Relaxed point defects in YCuSe2 (P21/c)

Each is one defect in a periodic cell, named by the atoms that it adds and removes. Nearby atoms may have rearranged, and its site needn't be the most stable one. Unless it was free, the lattice is the bulk crystal's, which may come from another functional.

One Se vacancy (Cu12Se23Y12, charge +2), loosely relaxed in r2SCAN:
47
Lattice="-6.6223 -7.2905 -0.111 0.896 -7.2905 -6.9942 5.7263 -7.2905 7.1052" pbc="T T T"
Y -0.53 -10.609 -5.737
Se -3.235 -11.795 -5.55
Y -4.695 -14.255 -5.053
Cu -2.956 -9.96 -3.971
Cu -3.365 -17.057 -3.906
Se 0.905 -9.255 -3.603
Se -0.019 -12.59 -3.523
Se 0.088 -4.959 -3.483
Cu -2.37 -12.234 -3.225
Y -0.992 -7.551 -2.187
Y -0.948 -14.894 -2.023
Se -3.66 -13.859 -2.001
Se 2.821 -13.712 -1.875
Se -2.498 -10.077 -1.664
Se -2.472 -17.384 -1.607
Y 1.408 -11.207 -1.434
Y -4.986 -11.453 -1.289
Cu -3.766 -8.414 -0.458
Cu 2.792 -15.706 -0.253
Se 0.516 -1.699 -0.308
Cu 2.875 -8.48 -0.206
Se -0.548 -20.273 0.014
Se -0.526 -12.89 0.02
Se 0.494 -8.929 -0.023
Se -0.508 -5.69 -0.009
Cu -2.857 -6.176 0.242
Se 0.486 -16.257 0.269
Cu -2.864 -13.489 0.327
Cu 3.714 -13.438 0.41
Y 5.015 -10.663 1.32
Y -1.484 -10.588 1.402
Se 2.419 -11.722 1.572
Se 2.469 -4.519 1.625
Se -2.949 -8.135 1.852
Se 3.682 -15.356 2.04
Y 1.063 -14.082 2.126
Se 3.78 -8.159 2.12
Y 0.998 -7.004 2.135
Cu 2.345 -9.768 3.247
Se -0.95 -12.624 3.549
Se -0.012 -9.313 3.552
Cu 3.388 -12.048 3.851
Cu 3.319 -4.761 3.927
Se 2.033 -13.735 4.998
Y 4.474 -7.552 5.026
Se 3.177 -10.089 5.541
Y 0.544 -11.284 5.674

One Se vacancy (Cu12Se23Y12, charge -2), loosely relaxed in r2SCAN:
47
Lattice="-6.6223 -7.2905 -0.111 0.896 -7.2905 -6.9942 5.7263 -7.2905 7.1052" pbc="T T T"
Se -3.242 -11.729 -5.57
Y -0.564 -10.616 -5.608
Y -4.66 -14.201 -5.001
Cu -3.338 -17.179 -3.972
Cu -3.301 -9.937 -3.856
Se -0.002 -12.567 -3.539
Se 0.946 -9.218 -3.516
Se 0.052 -5.34 -3.428
Cu -2.787 -12.486 -3.068
Y -1.164 -14.815 -2.149
Y -1.015 -7.633 -2.064
Se -3.677 -6.451 -2.006
Se 2.954 -13.712 -1.884
Se -2.592 -17.254 -1.59
Se -2.456 -10.096 -1.561
Y -5.051 -11.403 -1.46
Y 1.458 -11.258 -1.444
Cu -2.945 -13.229 -0.495
Cu 2.761 -8.095 -0.532
Cu -3.734 -8.436 -0.388
Cu 2.829 -15.678 -0.278
Se -0.512 -20.184 0.013
Se 0.458 -16.203 -0.028
Se -0.522 -12.887 -0.012
Se 0.548 -8.979 -0.015
Se -0.509 -5.671 0.029
Se 0.533 -1.669 -0.012
Cu -2.857 -6.171 0.322
Cu 3.782 -13.46 0.442
Se -4.022 -11.847 1.41
Y -1.447 -10.592 1.393
Se 2.489 -11.8 1.64
Y 5.135 -10.575 1.56
Se -2.944 -8.106 1.943
Y 1.168 -6.974 2.016
Se 3.664 -15.43 2.07
Y 0.975 -14.289 2.104
Se 3.747 -8.193 2.219
Cu 2.398 -9.833 3.297
Se 0.083 -16.622 3.519
Se -0.887 -12.583 3.531
Se 0.029 -9.263 3.504
Cu 3.404 -12.095 3.925
Cu 3.385 -4.733 3.93
Y 4.685 -7.664 4.957
Y 0.582 -11.243 5.643
Se 3.253 -10.11 5.615

One Se vacancy (Cu12Se23Y12, charge +1, atomic moments summing to 0.5 μB), loosely relaxed in r2SCAN:
47
Lattice="-6.6223 -7.2905 -0.111 0.896 -7.2905 -6.9942 5.7263 -7.2905 7.1052" pbc="T T T"
Y -0.577 -10.605 -5.684
Se -3.259 -11.779 -5.529
Y -4.692 -14.264 -5.037
Cu -3.369 -17.072 -3.9
Cu -3.323 -9.877 -3.906
Se 0.896 -9.262 -3.57
Se -0.013 -12.579 -3.51
Se 0.04 -5.097 -3.487
Cu -2.375 -12.13 -3.233
Y -1.004 -7.569 -2.154
Y -0.978 -14.898 -2.081
Se -3.702 -6.454 -2.063
Se -3.663 -13.798 -2.015
Se 2.882 -13.725 -1.892
Se -2.476 -17.384 -1.595
Se -2.47 -10.075 -1.64
Y -5.033 -11.35 -1.4
Y 1.446 -11.229 -1.411
Cu -3.758 -8.42 -0.44
Cu 2.814 -15.714 -0.27
Cu 2.877 -8.448 -0.238
Se 0.511 -1.682 -0.205
Se -0.532 -20.256 0.008
Se -0.496 -12.912 0.017
Se 0.51 -8.933 -0.011
Se -0.499 -5.658 -0.007
Se 0.478 -16.248 0.134
Cu -2.842 -13.47 0.302
Cu -2.851 -6.171 0.271
Cu 3.747 -13.475 0.427
Y -1.477 -10.594 1.376
Y 5.095 -10.648 1.421
Se 2.455 -11.767 1.581
Se 2.483 -4.503 1.594
Se -2.941 -8.137 1.881
Se 3.658 -15.421 2.047
Se 3.781 -8.149 2.093
Y 1.027 -6.978 2.125
Y 1.032 -14.21 2.152
Cu 2.375 -9.789 3.221
Se -0.932 -12.596 3.528
Se 0.012 -9.302 3.503
Cu 3.36 -12.074 3.873
Cu 3.332 -4.762 3.905
Y 4.573 -7.577 4.984
Se 3.21 -10.091 5.528
Y 0.558 -11.272 5.649

One Se vacancy (Cu12Se23Y12, charge -1, atomic moments summing to 0.6 μB), relaxed in r2SCAN:
47
Lattice="-6.6223 -7.2905 -0.111 0.896 -7.2905 -6.9942 5.7263 -7.2905 7.1052" pbc="T T T"
Y -0.591 -10.615 -5.587
Se -3.243 -11.785 -5.442
Y -4.709 -14.254 -5.043
Cu -3.363 -17.203 -3.982
Cu -3.326 -9.874 -3.836
Se -0.042 -12.558 -3.505
Se 0.933 -9.24 -3.505
Se 0.06 -5.347 -3.438
Cu -2.652 -12.381 -3.014
Y -1.077 -14.867 -2.113
Y -1.017 -7.633 -2.067
Se -3.679 -6.451 -1.993
Se 2.943 -13.725 -1.912
Se -2.554 -17.28 -1.608
Se -2.467 -10.1 -1.546
Y -5.106 -11.337 -1.444
Y 1.476 -11.255 -1.411
Cu -2.917 -13.142 -0.633
Cu -3.755 -8.44 -0.371
Cu 2.844 -15.697 -0.271
Cu 2.9 -8.143 -0.348
Se -0.512 -20.201 -0.006
Se 0.486 -16.231 -0.011
Se -0.493 -12.894 -0.004
Se 0.563 -8.934 -0.015
Se -0.519 -5.649 0.037
Se 0.497 -1.664 -0.022
Cu -2.873 -6.176 0.332
Cu 3.775 -13.459 0.409
Se -4.039 -11.858 1.386
Y -1.444 -10.586 1.373
Y 5.129 -10.59 1.522
Se 2.496 -11.802 1.63
Se -2.972 -8.114 1.972
Se 3.668 -15.431 2.061
Y 0.99 -14.281 2.102
Se 3.71 -8.168 2.095
Y 1.099 -6.965 2.083
Cu 2.421 -9.811 3.263
Se 0.041 -16.61 3.512
Se -0.893 -12.586 3.509
Se 0.036 -9.281 3.497
Cu 3.403 -12.093 3.916
Cu 3.375 -4.769 3.887
Y 4.674 -7.648 4.938
Y 0.574 -11.259 5.624
Se 3.24 -10.121 5.585

One Y vacancy (Cu12Se24Y11, charge -3), relaxed in r2SCAN:
47
Lattice="-6.6223 -7.2905 -0.111 0.896 -7.2905 -6.9942 5.7263 -7.2905 7.1052" pbc="T T T"
Y -0.564 -10.608 -5.626
Se -3.189 -11.76 -5.536
Cu -3.342 -9.822 -3.951
Cu -3.369 -17.018 -3.901
Se -0.022 -12.64 -3.502
Se 0.888 -9.342 -3.501
Se -0.05 -5.239 -3.5
Cu -2.392 -12.082 -3.23
Y -1.116 -14.918 -2.183
Y -0.943 -7.579 -2.207
Se -3.709 -13.735 -1.989
Se -3.672 -6.474 -2.007
Se 2.953 -13.723 -1.94
Se -2.513 -17.393 -1.581
Se -2.49 -10.062 -1.62
Y -5.181 -11.255 -1.547
Y 1.425 -11.24 -1.445
Cu 2.806 -15.666 -0.305
Cu -3.816 -8.465 -0.319
Cu 2.84 -8.403 -0.288
Se -0.486 -20.228 0.018
Se 0.459 -16.207 -0.038
Se -0.498 -12.922 0.001
Se 0.495 -8.943 -0.018
Se -0.475 -5.663 0.004
Se 0.479 -1.736 -0.043
Cu -2.864 -13.445 0.256
Cu -2.845 -6.21 0.321
Cu 3.802 -13.436 0.394
Y -1.507 -10.567 1.381
Y 5.178 -10.675 1.493
Se 2.474 -11.77 1.583
Se 2.48 -4.509 1.612
Se -2.875 -8.154 1.918
Se 3.688 -15.386 2.004
Se 3.689 -8.148 2.048
Y 1.042 -14.247 2.101
Y 1.014 -7.004 2.113
Cu 2.366 -9.827 3.222
Se 0.026 -16.537 3.448
Se -0.88 -12.584 3.505
Se 0.02 -9.323 3.511
Cu 3.355 -12.052 3.943
Cu 3.375 -4.734 3.877
Y 4.753 -7.592 5.055
Se 3.212 -10.053 5.527
Y 0.594 -11.321 5.709

One Y vacancy (Cu12Se24Y11, charge -2, atomic moments summing to 0.8 μB), loosely relaxed in r2SCAN:
47
Lattice="-6.6223 -7.2905 -0.111 0.896 -7.2905 -6.9942 5.7263 -7.2905 7.1052" pbc="T T T"
Y -0.539 -10.597 -5.62
Se -3.188 -11.75 -5.52
Cu -3.339 -9.815 -3.962
Cu -3.369 -17.023 -3.921
Se -0.042 -12.644 -3.507
Se 0.9 -9.342 -3.498
Se -0.06 -5.256 -3.504
Cu -2.413 -12.08 -3.218
Y -1.089 -14.918 -2.161
Y -0.928 -7.584 -2.207
Se -3.695 -13.727 -1.958
Se -3.658 -6.473 -1.97
Se 2.958 -13.719 -1.926
Se -2.513 -17.385 -1.604
Y -5.209 -11.259 -1.559
Se -2.494 -10.083 -1.636
Y 1.421 -11.245 -1.447
Cu 2.806 -15.662 -0.322
Cu -3.815 -8.471 -0.345
Cu 2.84 -8.403 -0.295
Se -0.481 -20.23 0.027
Se 0.463 -16.21 -0.031
Se -0.502 -12.92 -0.004
Se 0.495 -8.943 -0.014
Se -0.479 -5.667 0.003
Se 0.487 -1.733 -0.039
Cu -2.854 -13.454 0.286
Cu -2.845 -6.211 0.345
Cu 3.804 -13.431 0.396
Y -1.479 -10.57 1.389
Y 5.182 -10.679 1.494
Se 2.471 -11.771 1.595
Se 2.486 -4.491 1.61
Se -2.901 -8.159 1.882
Se 3.678 -15.391 1.982
Se 3.677 -8.151 2.028
Y 1.028 -14.244 2.096
Y 1.01 -6.995 2.113
Cu 2.366 -9.826 3.216
Se 0.03 -16.537 3.448
Se -0.882 -12.582 3.5
Se 0.022 -9.307 3.512
Cu 3.375 -4.74 3.875
Cu 3.355 -12.052 3.957
Y 4.761 -7.585 5.062
Se 3.208 -10.067 5.521
Y 0.566 -11.316 5.696

One Cu vacancy (Cu11Se24Y12, charge -1), loosely relaxed in r2SCAN:
47
Lattice="-6.6223 -7.2905 -0.111 0.896 -7.2905 -6.9942 5.7263 -7.2905 7.1052" pbc="T T T"
Y -0.629 -10.589 -5.626
Se -3.236 -11.771 -5.495
Y -4.699 -14.234 -5
Cu -3.363 -17.095 -3.897
Se -0.015 -12.571 -3.486
Se 0.903 -9.289 -3.518
Se -0.006 -5.291 -3.477
Cu -2.372 -12.016 -3.206
Y -1.03 -14.89 -2.121
Y -1.048 -7.637 -2.144
Se -3.68 -13.725 -2.031
Se -3.686 -6.454 -2.042
Se 2.944 -13.726 -1.909
Se -2.489 -17.373 -1.594
Se -2.467 -10.11 -1.559
Y -5.125 -11.22 -1.522
Y 1.48 -11.262 -1.37
Cu -3.764 -8.416 -0.431
Cu 2.838 -15.726 -0.286
Cu 2.846 -8.4 -0.302
Se -0.488 -20.196 0.004
Se 0.487 -16.235 -0.018
Se -0.477 -12.954 0.028
Se 0.499 -8.927 -0.02
Se -0.504 -5.627 -0.006
Se 0.498 -1.639 -0.003
Cu -2.838 -13.452 0.291
Cu -2.877 -6.136 0.293
Cu 3.815 -13.528 0.459
Y -1.508 -10.598 1.308
Y 5.167 -10.586 1.528
Se 2.499 -11.786 1.587
Se 2.467 -4.492 1.586
Se -2.944 -8.125 1.909
Se 3.675 -15.428 2.01
Se 3.654 -8.118 2.025
Y 1.054 -14.322 2.148
Y 1.003 -6.968 2.117
Cu 2.341 -9.815 3.2
Se -0.012 -16.564 3.533
Se -0.896 -12.576 3.497
Se -0.015 -9.294 3.472
Cu 3.361 -12.063 3.892
Cu 3.368 -4.773 3.881
Y 4.706 -7.612 4.976
Se 3.237 -10.087 5.504
Y 0.588 -11.272 5.641

One interstitial Se atom (Cu12Se25Y12, charge -2), loosely relaxed in r2SCAN:
49
Lattice="-6.6223 -7.2905 -0.111 0.896 -7.2905 -6.9942 5.7263 -7.2905 7.1052" pbc="T T T"
Se -3.234 -11.862 -5.384
Y -0.605 -10.678 -5.448
Y -4.69 -14.321 -4.933
Se -2.126 -8.541 -4.54
Cu -3.342 -17.251 -3.948
Cu -3.631 -10.067 -3.628
Se -0.079 -5.44 -3.482
Se -0.065 -12.626 -3.403
Se 0.975 -9.377 -3.43
Cu -2.403 -12.168 -3.113
Se 2.814 -13.817 -2.473
Y -1.109 -7.768 -2.057
Y -1.035 -14.87 -1.99
Se -3.753 -13.801 -1.955
Se -3.704 -6.49 -1.963
Se -2.558 -17.291 -1.631
Y -5.273 -11.281 -1.479
Se -2.579 -10.211 -1.374
Y 1.543 -11.437 -1.299
Cu 4.365 -12.2 -1.002
Cu 2.674 -15.608 -0.596
Cu -3.855 -8.449 -0.349
Cu 2.766 -8.437 -0.24
Se -0.076 -20.078 -0.075
Se 0.445 -9.054 -0.024
Se -0.594 -5.651 -0.017
Se 0.479 -16.295 0.067
Se -0.466 -12.982 0.08
Se 0.425 -1.666 0.094
Cu -2.829 -13.507 0.376
Cu -2.902 -6.253 0.366
Se 3.588 -13.721 0.562
Y -1.446 -10.648 1.418
Se 2.414 -4.483 1.461
Y 4.942 -10.839 1.553
Se 2.121 -11.443 2.026
Se -2.957 -8.179 1.959
Se 3.701 -8.187 1.982
Y 0.958 -6.996 1.952
Y 1.244 -14.275 2.13
Cu 2.322 -9.552 3.449
Se -0.169 -16.613 3.531
Se -0.851 -12.636 3.497
Se -0.136 -9.151 3.527
Cu 3.447 -5.066 3.512
Cu 3.341 -12.13 3.971
Y 4.624 -7.567 5.189
Y 0.677 -11.158 5.487
Se 3.282 -10.079 5.669

One interstitial Se atom (Cu12Se25Y12, charge -1, atomic moments summing to 0.7 μB), loosely relaxed in r2SCAN:
49
Lattice="-6.6223 -7.2905 -0.111 0.896 -7.2905 -6.9942 5.7263 -7.2905 7.1052" pbc="T T T"
Y -0.587 -10.653 -5.487
Se -3.229 -11.844 -5.434
Y -4.697 -14.292 -4.951
Se -2.134 -8.578 -4.458
Cu -3.33 -17.22 -3.895
Cu -3.694 -10.115 -3.678
Se -0.074 -5.392 -3.515
Se -0.103 -12.604 -3.444
Se 0.966 -9.331 -3.45
Cu -2.437 -12.168 -3.132
Se 2.791 -13.688 -2.269
Y -1.065 -14.903 -2.018
Se -3.769 -13.805 -1.96
Y -1.071 -7.679 -2.029
Se -3.697 -6.467 -1.975
Y -5.25 -11.287 -1.47
Y 1.382 -11.276 -1.363
Se -2.552 -10.186 -1.426
Se 4.02 -10.072 -1.434
Cu 4.294 -12.337 -0.88
Cu 2.644 -15.719 -0.671
Cu -3.823 -8.443 -0.361
Cu 2.788 -8.412 -0.195
Se -0.147 -20.043 -0.049
Se 0.44 -8.964 0.017
Se -0.566 -5.631 0.024
Se 0.452 -16.3 0.054
Se -0.485 -12.981 0.051
Se 0.459 -1.663 0.08
Cu -2.88 -6.239 0.349
Cu -2.838 -13.464 0.351
Se 3.769 -14.146 0.663
Y -1.45 -10.644 1.424
Se 2.424 -4.457 1.505
Y 5.019 -10.678 1.565
Se 2.211 -11.515 1.819
Se -2.956 -8.166 1.967
Y 1.226 -14.299 2.1
Se 3.662 -8.114 2.052
Y 0.965 -6.951 2.057
Cu 2.309 -9.673 3.339
Se -0.165 -16.577 3.547
Se -0.826 -12.635 3.487
Se -0.094 -9.189 3.53
Cu 3.47 -5.106 3.532
Cu 3.319 -12.111 3.885
Y 4.635 -7.594 5.191
Y 0.677 -11.184 5.511
Se 3.294 -10.116 5.576

One interstitial Y atom (Cu12Se24Y13, charge +3), loosely relaxed in r2SCAN:
49
Lattice="-6.6223 -7.2905 -0.111 0.896 -7.2905 -6.9942 5.7263 -7.2905 7.1052" pbc="T T T"
Se -3.205 -11.736 -5.614
Y -0.425 -10.627 -5.551
Y -4.703 -14.289 -5.075
Se -1.883 -8.145 -5.049
Cu -3.289 -16.998 -3.911
Cu -3.309 -9.761 -3.937
Se 0.035 -5.322 -3.561
Se -0.082 -12.555 -3.471
Se 0.988 -9.264 -3.483
Cu -2.443 -12.053 -3.27
Y -1.171 -14.798 -2.064
Se 3.061 -13.605 -2.106
Y -0.95 -7.615 -2.129
Se -3.652 -6.539 -2.147
Se -3.758 -13.712 -2.048
Se -2.435 -10.082 -1.652
Se -2.437 -17.397 -1.627
Y -5.148 -11.24 -1.565
Y 1.498 -11.266 -1.452
Cu -3.801 -8.461 -0.475
Cu 2.915 -8.405 -0.378
Se -0.473 -20.332 -0.1
Se 0.54 -16.209 -0.092
Se -0.549 -5.594 -0.1
Se 0.456 -1.674 -0.107
Se -0.471 -12.888 -0.017
Cu 3.864 -13.972 0.125
Se 0.604 -8.978 0.094
Cu -2.904 -6.14 0.156
Cu 2.862 -16.607 0.3
Cu -2.857 -13.397 0.251
Y -1.663 -10.55 1.168
Y -1.233 -17.995 1.258
Se 2.827 -12.15 1.334
Se 2.418 -4.421 1.51
Se -2.97 -8.047 1.793
Se 3.797 -8.045 1.908
Y 1.058 -14.312 2.039
Y 0.9 -6.713 2.063
Y 1.95 -9.931 2.455
Se 0.066 -16.604 3.386
Se -0.8 -12.512 3.361
Se -0.349 -9.12 3.473
Cu -3.133 -11.948 3.61
Cu 3.41 -12.173 3.786
Y 4.803 -7.612 4.811
Se 3.182 -10.121 5.15
Cu 1.342 -8.502 5.063
Y 0.576 -11.492 5.612

One interstitial Y atom (Cu12Se24Y13, charge +2, atomic moments summing to 0.7 μB), relaxed in r2SCAN:
49
Lattice="-6.6223 -7.2905 -0.111 0.896 -7.2905 -6.9942 5.7263 -7.2905 7.1052" pbc="T T T"
Se -3.184 -11.732 -5.622
Y -0.41 -10.647 -5.555
Y -4.697 -14.271 -5.081
Se -1.894 -8.161 -5.047
Cu -3.294 -17.005 -3.924
Cu -3.317 -9.768 -3.93
Se 0.038 -5.321 -3.565
Se -0.063 -12.559 -3.478
Se 0.984 -9.246 -3.495
Cu -2.426 -12.046 -3.273
Y -1.154 -14.784 -2.076
Se -3.744 -13.705 -2.063
Se 3.056 -13.604 -2.087
Y -0.953 -7.6 -2.123
Se -3.656 -6.52 -2.142
Se -2.469 -17.385 -1.629
Se -2.438 -10.073 -1.645
Y -5.144 -11.248 -1.548
Y 1.478 -11.25 -1.45
Cu -3.802 -8.441 -0.48
Cu 2.896 -8.382 -0.366
Se -0.484 -20.32 -0.096
Se 0.532 -16.199 -0.09
Se -0.515 -5.623 -0.081
Se 0.456 -1.663 -0.109
Se -0.476 -12.88 -0.022
Cu 3.872 -13.971 0.142
Se 0.59 -8.976 0.088
Cu -2.879 -6.135 0.153
Cu 2.86 -16.618 0.282
Cu -2.87 -13.392 0.254
Y -1.659 -10.552 1.188
Y -1.299 -17.956 1.261
Se 2.799 -12.167 1.349
Se 2.426 -4.402 1.506
Se -2.97 -8.044 1.795
Se 3.895 -8.063 1.866
Y 1.032 -14.324 2.036
Y 1 -6.777 2.11
Y 1.944 -9.915 2.423
Se 0.063 -16.619 3.405
Se -0.818 -12.533 3.364
Se -0.377 -9.178 3.5
Cu -3.144 -11.956 3.613
Cu 3.415 -12.171 3.78
Y 4.777 -7.621 4.808
Cu 1.36 -8.51 5.027
Se 3.181 -10.128 5.146
Y 0.539 -11.469 5.605

One interstitial Cu atom (Cu13Se24Y12, charge +1), loosely relaxed in r2SCAN:
49
Lattice="-6.6223 -7.2905 -0.111 0.896 -7.2905 -6.9942 5.7263 -7.2905 7.1052" pbc="T T T"
Y -0.593 -10.615 -5.668
Se -3.255 -11.798 -5.549
Y -4.687 -14.297 -5.013
Cu -3.36 -17.114 -3.937
Cu -3.358 -9.83 -3.94
Se -0.02 -12.606 -3.532
Se 0.902 -9.331 -3.549
Se 0.015 -5.319 -3.538
Cu -2.376 -12.093 -3.266
Y -1.058 -14.929 -2.174
Y -1.069 -7.628 -2.247
Se -3.694 -13.764 -2.06
Se -3.712 -6.502 -2.067
Se 3.005 -13.776 -1.974
Se -2.481 -17.446 -1.643
Se -2.472 -10.128 -1.647
Y -5.145 -11.284 -1.531
Y 1.473 -11.316 -1.442
Cu -3.742 -8.448 -0.452
Cu 2.843 -8.45 -0.411
Cu 2.858 -15.812 -0.328
Se 0.495 -16.271 -0.084
Se 0.451 -8.961 -0.102
Se -0.553 -5.645 -0.085
Se -0.446 -20.244 -0.024
Se -0.499 -12.962 -0.042
Se 0.54 -1.689 -0.019
Cu -2.858 -13.512 0.27
Cu 3.839 -13.545 0.303
Cu -2.892 -6.189 0.254
Y -1.521 -10.646 1.29
Y 5.17 -10.664 1.443
Se 2.464 -4.507 1.525
Se 2.578 -11.956 1.61
Cu 1.868 -9.759 1.672
Se -2.924 -8.155 1.88
Se 3.685 -15.435 1.976
Y 0.991 -14.33 2.043
Se 3.703 -8.152 1.975
Y 0.929 -6.872 1.984
Se 0.011 -16.618 3.435
Se -0.882 -12.601 3.439
Se -0.022 -9.311 3.423
Cu 3.388 -4.798 3.803
Cu 3.398 -12.118 3.926
Cu 2.242 -8.759 3.944
Y 4.849 -7.606 5.015
Se 3.333 -10.18 5.493
Y 0.614 -11.308 5.565

Se in place of one Y atom (Cu12Se25Y11, charge +1), loosely relaxed in r2SCAN:
48
Lattice="-6.6223 -7.2905 -0.111 0.896 -7.2905 -6.9942 5.7263 -7.2905 7.1052" pbc="T T T"
Y -0.606 -10.628 -5.657
Se -3.252 -11.801 -5.512
Se 1.224 -7.045 -5.145
Cu -3.346 -17.056 -3.948
Cu -3.364 -9.845 -3.947
Se 0.936 -9.327 -3.569
Se -0.005 -12.559 -3.504
Se 0.043 -5.342 -3.534
Cu -2.378 -12.066 -3.232
Y -0.989 -14.906 -2.142
Y -0.982 -7.652 -2.124
Se -3.641 -13.744 -1.995
Se -3.635 -6.478 -1.992
Se 2.942 -13.753 -1.917
Se -2.456 -17.397 -1.61
Se -2.47 -10.108 -1.615
Y -5.058 -11.319 -1.446
Y 1.5 -11.292 -1.367
Cu -3.786 -8.422 -0.353
Cu 2.856 -15.737 -0.317
Cu 2.89 -8.41 -0.333
Se -0.571 -20.231 -0.007
Se 0.503 -16.243 -0.005
Se -0.473 -12.944 0.02
Se 0.546 -8.954 -0.041
Se -0.48 -5.634 -0.035
Se 0.482 -1.607 -0.046
Cu -2.837 -13.431 0.258
Cu 3.698 -13.463 0.403
Cu -2.808 -6.182 0.365
Y -1.403 -10.593 1.411
Y 5.127 -10.548 1.484
Se 2.464 -11.767 1.595
Se 2.509 -4.473 1.593
Se -2.818 -8.18 1.88
Se 3.651 -15.428 2.001
Se 3.689 -8.102 2.016
Y 1.004 -14.275 2.15
Y 1.001 -6.983 2.088
Cu 2.424 -9.832 3.209
Se 0.01 -16.622 3.512
Se 0.083 -9.302 3.513
Se -0.885 -12.578 3.571
Cu 3.394 -12.13 3.857
Cu 3.375 -4.78 3.903
Y 4.675 -7.64 4.915
Se 3.292 -10.129 5.498
Y 0.659 -11.268 5.672

Se in place of one Y atom (Cu12Se25Y11, charge -1), loosely relaxed in r2SCAN:
48
Lattice="-6.6223 -7.2905 -0.111 0.896 -7.2905 -6.9942 5.7263 -7.2905 7.1052" pbc="T T T"
Y -0.61 -10.613 -5.655
Se -3.183 -11.76 -5.576
Se 1.073 -7.144 -5.212
Cu -3.303 -17.014 -3.872
Cu -3.395 -9.888 -3.919
Se 0.007 -12.597 -3.503
Se 0.928 -9.347 -3.543
Se 0.022 -5.277 -3.507
Cu -2.367 -12.125 -3.282
Y -1.035 -14.921 -2.181
Y -0.988 -7.629 -2.155
Se -3.666 -13.772 -2.03
Se -3.651 -6.471 -2.005
Se 2.937 -13.746 -1.933
Se -2.465 -17.413 -1.563
Se -2.415 -10.119 -1.638
Y -5.021 -11.344 -1.457
Y 1.474 -11.267 -1.395
Cu -3.686 -8.513 -0.36
Cu 2.84 -15.713 -0.299
Cu 2.885 -8.403 -0.3
Se 0.557 -1.586 -0.051
Se -0.554 -20.197 -0.027
Se 0.479 -16.235 -0.01
Se -0.471 -12.937 0.018
Se 0.537 -8.936 -0.031
Se -0.467 -5.626 -0.029
Cu -2.849 -13.396 0.203
Cu -2.829 -6.232 0.336
Cu 3.707 -13.455 0.406
Y -1.43 -10.578 1.4
Y 5.131 -10.581 1.509
Se 2.458 -11.764 1.599
Se 2.512 -4.496 1.599
Se -2.799 -8.175 1.904
Se 3.575 -15.423 2.049
Se 3.709 -8.105 2.036
Y 0.99 -14.28 2.147
Y 1.008 -6.984 2.091
Cu 2.442 -9.819 3.22
Se -0.005 -16.606 3.526
Se 0.094 -9.316 3.519
Se -0.88 -12.561 3.558
Cu 3.384 -12.12 3.875
Cu 3.378 -4.76 3.897
Y 4.686 -7.613 4.936
Se 3.297 -10.078 5.521
Y 0.697 -11.272 5.703

Se in place of one Y atom (Cu12Se25Y11, charge -3), loosely relaxed in r2SCAN:
48
Lattice="-6.6223 -7.2905 -0.111 0.896 -7.2905 -6.9942 5.7263 -7.2905 7.1052" pbc="T T T"
Y -0.664 -10.66 -5.774
Se -3.239 -11.809 -5.528
Cu -3.224 -17.13 -3.959
Cu -3.362 -9.865 -3.982
Se 1.012 -7.356 -3.959
Se 0.992 -9.738 -3.666
Se 0.035 -12.66 -3.517
Se -0.169 -4.918 -3.44
Cu -2.305 -12.05 -3.252
Y -0.996 -7.561 -2.275
Y -1.086 -14.889 -2.192
Se 2.997 -13.747 -1.965
Se -3.733 -6.462 -1.987
Se -3.549 -13.627 -1.856
Se -2.464 -17.378 -1.613
Se -2.464 -10.024 -1.631
Y -5.109 -11.202 -1.52
Y 1.547 -11.315 -1.366
Cu 2.811 -15.65 -0.326
Cu -3.833 -8.496 -0.278
Cu 2.882 -8.387 -0.341
Se 0.475 -16.175 -0.071
Se 0.544 -8.936 -0.126
Se 0.461 -1.741 -0.061
Se -0.497 -20.175 -0.006
Se -0.407 -12.911 -0.006
Se -0.467 -5.669 -0.048
Cu -2.844 -6.221 0.308
Cu -2.711 -13.488 0.353
Cu 3.819 -13.426 0.4
Y -1.449 -10.553 1.33
Y 5.191 -10.58 1.43
Se 2.502 -11.734 1.546
Se 2.56 -4.542 1.564
Se -2.83 -8.154 1.903
Se 3.634 -15.419 1.97
Y 1.024 -7.009 2.043
Y 1.076 -14.219 2.093
Se 3.702 -8.14 2.052
Cu 2.36 -9.804 3.195
Se 0.057 -16.462 3.423
Se -0.854 -12.555 3.472
Se 0.037 -9.297 3.469
Cu 3.207 -12.055 3.931
Cu 3.421 -4.776 3.862
Y 4.804 -7.565 5.049
Se 3.191 -10.029 5.51
Y 0.57 -11.289 5.676

Se in place of one Y atom (Cu12Se25Y11, charge -5), loosely relaxed in r2SCAN:
48
Lattice="-6.6223 -7.2905 -0.111 0.896 -7.2905 -6.9942 5.7263 -7.2905 7.1052" pbc="T T T"
Y -0.504 -10.686 -5.711
Se -3.083 -11.647 -5.63
Se -1.95 -8.057 -5.011
Se -4.93 -14.142 -4.65
Cu -3.221 -16.98 -3.992
Cu -3.315 -9.808 -3.952
Se -0.089 -12.831 -3.493
Se 1.011 -9.821 -3.509
Se -0.43 -4.777 -3.398
Cu -2.466 -12.119 -3.27
Y -0.031 -7.405 -2.654
Y -1.176 -14.986 -2.115
Se -3.79 -13.826 -1.991
Se 2.985 -13.76 -1.942
Se -2.445 -10.115 -1.651
Se -2.52 -17.425 -1.59
Y -5.108 -11.211 -1.563
Y 1.428 -11.442 -1.365
Cu -3.77 -8.536 -0.344
Cu 2.819 -15.622 -0.203
Cu 2.89 -8.492 -0.203
Se 0.54 -9.001 -0.089
Se -0.435 -5.703 -0.1
Se 0.497 -1.747 -0.055
Se -0.585 -20.11 -0.025
Se 0.472 -16.163 -0.008
Se -0.53 -13 0.02
Cu -2.827 -6.202 0.241
Cu -2.886 -13.557 0.276
Cu 3.759 -13.409 0.478
Y -1.492 -10.612 1.337
Y 5.119 -10.516 1.435
Se 2.418 -11.71 1.561
Se 2.503 -4.58 1.567
Se -2.713 -8.179 1.804
Y 0.954 -7.067 2.028
Y 1.099 -14.195 2.169
Se 3.664 -8.138 2.201
Cu 2.324 -9.802 3.287
Se 0.08 -16.467 3.413
Se -0.915 -12.57 3.479
Se -0.018 -9.329 3.511
Cu 3.348 -4.726 3.848
Cu 3 -12.078 4.031
Y 4.8 -7.57 5.095
Se 1.834 -13.773 5.162
Se 3.163 -9.972 5.602
Y 0.551 -11.28 5.696
